Relaxed structures: Im-3m Na(110) on F-43m SiC(110)

9 cells of Na(110) on 8 of SiC(110), with [1-1-1] along [1-1-2]; the film is strained by −2.0% and −2.0% in the plane and +1.7% along its normal. The learned potential PET-MAD placed the film on the substrate, for up to three pairs of terminations. DFT then relaxed up to 6 Å on each side of the interface, with the rest of the substrate held and the rest of the film rigid, and the same atoms of each slab alone.

The interface (C96Na36Si96), relaxed in r2SCAN+rVV10:
228
Lattice="6.1523 8.7007 0 -6.1523 8.7007 0 0 0 43.2" pbc="T T F"
C -0.002 1.129 7.581
C -3.079 5.48 7.581
C -0.002 5.48 7.581
C 3.074 5.479 7.581
C -3.079 9.83 7.581
C -0.002 9.83 7.581
C 3.074 9.83 7.581
C -0.002 14.18 7.581
Si -1.542 6.303 7.819
Si 1.534 6.303 7.819
Si -4.618 10.653 7.819
Si -1.542 10.653 7.819
Si 1.534 10.653 7.819
Si 4.611 10.653 7.819
Si -1.542 15.003 7.819
Si 1.534 15.003 7.819
Si -0.001 0.003 9.05
C -1.54 3.291 9.088
C 1.536 3.291 9.088
Si -3.077 4.353 9.05
Si -0.001 4.353 9.05
Si 3.075 4.353 9.05
C -4.616 7.641 9.088
C -1.54 7.641 9.088
C 1.536 7.641 9.088
C 4.612 7.641 9.088
Si -3.077 8.703 9.05
Si -0.001 8.703 9.05
Si 3.075 8.703 9.05
C -1.54 11.992 9.088
C 1.536 11.992 9.088
Si -0.001 13.054 9.05
C -0.002 1.085 10.632
C -3.078 5.435 10.632
C -0.002 5.435 10.632
C 3.075 5.435 10.632
C -3.078 9.785 10.632
C -0.002 9.785 10.632
C 3.075 9.785 10.632
C -0.002 14.136 10.632
Si 1.537 2.173 10.659
Si -1.539 6.523 10.659
Si 1.537 6.523 10.659
Si 4.613 6.523 10.659
Si -1.539 10.873 10.659
Si 1.537 10.873 10.659
Si 4.613 10.874 10.659
Si 1.537 15.224 10.659
Si -0.001 0.003 12.173
C -1.54 3.267 12.177
C 1.536 3.267 12.177
Si -3.077 4.353 12.173
Si -0.001 4.353 12.173
Si 3.075 4.353 12.173
C -4.616 7.617 12.177
C -1.54 7.617 12.177
C 1.536 7.617 12.177
C 4.613 7.617 12.177
Si -3.077 8.703 12.173
Si -0.001 8.703 12.173
Si 3.075 8.703 12.173
C -1.54 11.967 12.177
C 1.536 11.967 12.177
Si -0.001 13.053 12.173
C 0 1.088 13.712
Si -1.538 2.175 13.712
Si 1.538 2.175 13.712
C -3.076 5.438 13.712
C 0 5.438 13.712
C 3.076 5.438 13.712
Si -4.614 6.526 13.712
Si -1.538 6.526 13.712
Si 1.538 6.526 13.712
Si 4.614 6.526 13.712
C -3.076 9.788 13.712
C 0 9.788 13.712
C 3.076 9.788 13.712
Si -1.538 10.876 13.712
Si 1.538 10.876 13.712
C 0 14.139 13.712
Si 0 0 15.25
C -1.538 3.263 15.25
C 1.538 3.263 15.25
Si -3.076 4.35 15.25
Si 0 4.35 15.25
Si 3.076 4.35 15.25
C -4.614 7.613 15.25
C -1.538 7.613 15.25
C 1.538 7.613 15.25
C 4.614 7.613 15.25
Si -3.076 8.701 15.25
Si 0 8.701 15.25
Si 3.076 8.701 15.25
C -1.538 11.963 15.25
C 1.538 11.963 15.25
Si 0 13.051 15.25
C 0 1.088 16.788
Si -1.538 2.175 16.788
Si 1.538 2.175 16.788
C -3.076 5.438 16.788
C 0 5.438 16.788
C 3.076 5.438 16.788
Si -4.614 6.526 16.788
Si -1.538 6.526 16.788
Si 1.538 6.526 16.788
Si 4.614 6.526 16.788
C -3.076 9.788 16.788
C 0 9.788 16.788
C 3.076 9.788 16.788
Si -1.538 10.876 16.788
Si 1.538 10.876 16.788
C 0 14.139 16.788
Si 0 0 18.326
C -1.538 3.263 18.326
C 1.538 3.263 18.326
Si -3.076 4.35 18.326
Si 0 4.35 18.326
Si 3.076 4.35 18.326
C -4.614 7.613 18.326
C -1.538 7.613 18.326
C 1.538 7.613 18.326
C 4.614 7.613 18.326
Si -3.076 8.701 18.326
Si 0 8.701 18.326
Si 3.076 8.701 18.326
C -1.538 11.963 18.326
C 1.538 11.963 18.326
Si 0 13.051 18.326
C -0.003 1.093 19.859
Si -1.54 2.189 19.871
Si 1.537 2.178 19.859
C -3.075 5.438 19.874
C -0.001 5.444 19.869
C 3.074 5.444 19.864
Si -1.54 6.528 19.875
Si 1.534 6.53 19.871
C -3.078 9.789 19.86
C 0.002 9.788 19.866
C 3.077 9.796 19.861
Si -1.534 10.874 19.862
Si 1.536 10.884 19.876
C 0 14.137 19.869
Si -1.536 15.222 19.862
Si 1.54 15.221 19.868
C -1.54 3.276 21.413
C 1.532 3.267 21.394
Si -3.078 4.364 21.43
Si -0.004 4.362 21.408
C -4.617 7.597 21.414
C -1.537 7.605 21.422
C 1.537 7.609 21.418
C 4.612 7.598 21.407
Si -3.076 8.683 21.383
Si -0.001 8.7 21.408
Si 3.074 8.694 21.376
C -1.537 11.961 21.398
C 1.542 11.969 21.422
Si -3.077 13.041 21.379
Si 0.004 13.046 21.408
Si -0.001 17.383 21.365
C -0.012 1.114 22.898
C -3.08 9.802 22.902
C 0.009 9.805 22.93
C 3.077 9.819 22.919
Si -4.614 10.868 22.933
Si -1.53 10.864 22.95
Si -1.546 2.2 22.972
C 3.07 5.448 22.96
C -3.077 5.452 22.996
C -0.001 5.472 22.987
Si 1.534 6.549 23.001
Si -1.551 6.553 23.02
Si 1.527 10.901 22.997
C 0.003 14.133 22.971
Si -1.524 15.202 22.971
Si 1.538 15.22 23
Si 3.099 8.495 24.175
Si -3.081 12.767 24.187
Si -0.008 17.225 24.177
Si -0.004 4.152 24.316
Si -3.079 8.586 24.295
Si 0.003 8.659 24.429
Si -0.015 12.888 24.401
C -1.536 3.247 24.485
C 1.534 3.231 24.456
C 4.628 7.619 24.498
C -4.633 7.669 24.52
C -1.543 7.676 24.524
C 1.564 7.655 24.538
C -1.553 11.932 24.477
C 1.529 11.939 24.543
Si 3.073 12.924 24.471
Na 3.133 6.358 26.235
Na 0.002 6.606 26.38
Na -3.056 6.751 26.423
Na 1.834 9.846 26.434
Na -1.438 10.396 26.421
Na -4.744 10.6 26.486
Na -0.052 15.642 26.497
Na -1.574 3.323 26.922
Na 1.249 12.757 27.019
Na 0.901 4.32 29.443
Na -0.426 8.302 29.49
Na -1.803 12.177 29.474
Na 2.914 7.221 29.648
Na -3.808 9.109 29.551
Na 5.078 9.902 29.565
Na -2.477 5.32 29.68
Na 0.247 14.942 29.813
Na 1.709 11.018 29.875
Na 1.62 2.368 32.628
Na -1.798 3.335 32.628
Na 3.671 5.268 32.628
Na 0.253 6.235 32.628
Na -3.165 7.202 32.628
Na 5.722 8.168 32.628
Na 2.304 9.135 32.628
Na -1.114 10.102 32.628
Na 0.936 13.002 32.628
Na 0.943 4.303 35.572
Na -2.475 5.27 35.572
Na 2.994 7.204 35.572
Na -0.424 8.17 35.572
Na -3.842 9.137 35.572
Na 5.045 10.104 35.572
Na 1.627 11.071 35.572
Na -1.791 12.037 35.572
Na 0.26 14.938 35.572

The strained slab of Im-3m Na(110) alone (Na36), relaxed in r2SCAN+rVV10:
36
Lattice="6.1523 8.7007 0 -6.1523 8.7007 0 0 0 22.4" pbc="T T F"
Na 1.602 2.384 6.776
Na -1.814 3.343 6.769
Na 3.652 5.282 6.768
Na 0.237 6.241 6.78
Na -3.178 7.214 6.773
Na 5.705 8.182 6.774
Na 2.283 9.149 6.772
Na -1.132 10.113 6.769
Na 0.917 13.018 6.778
Na 0.919 4.316 9.719
Na -2.516 5.268 9.708
Na 2.964 7.224 9.705
Na -0.474 8.178 9.722
Na -3.889 9.148 9.712
Na 5.006 10.109 9.712
Na 1.585 11.076 9.715
Na -1.815 12.051 9.703
Na 0.228 14.945 9.724
Na 1.595 2.379 12.688
Na -1.823 3.345 12.688
Na 3.646 5.279 12.688
Na 0.228 6.245 12.688
Na -3.19 7.212 12.688
Na 5.697 8.179 12.688
Na 2.279 9.146 12.688
Na -1.139 10.113 12.688
Na 0.912 13.013 12.688
Na 0.918 4.314 15.632
Na -2.5 5.281 15.632
Na 2.969 7.214 15.632
Na -0.449 8.181 15.632
Na -3.867 9.148 15.632
Na 5.02 10.114 15.632
Na 1.602 11.081 15.632
Na -1.816 12.048 15.632
Na 0.235 14.948 15.632
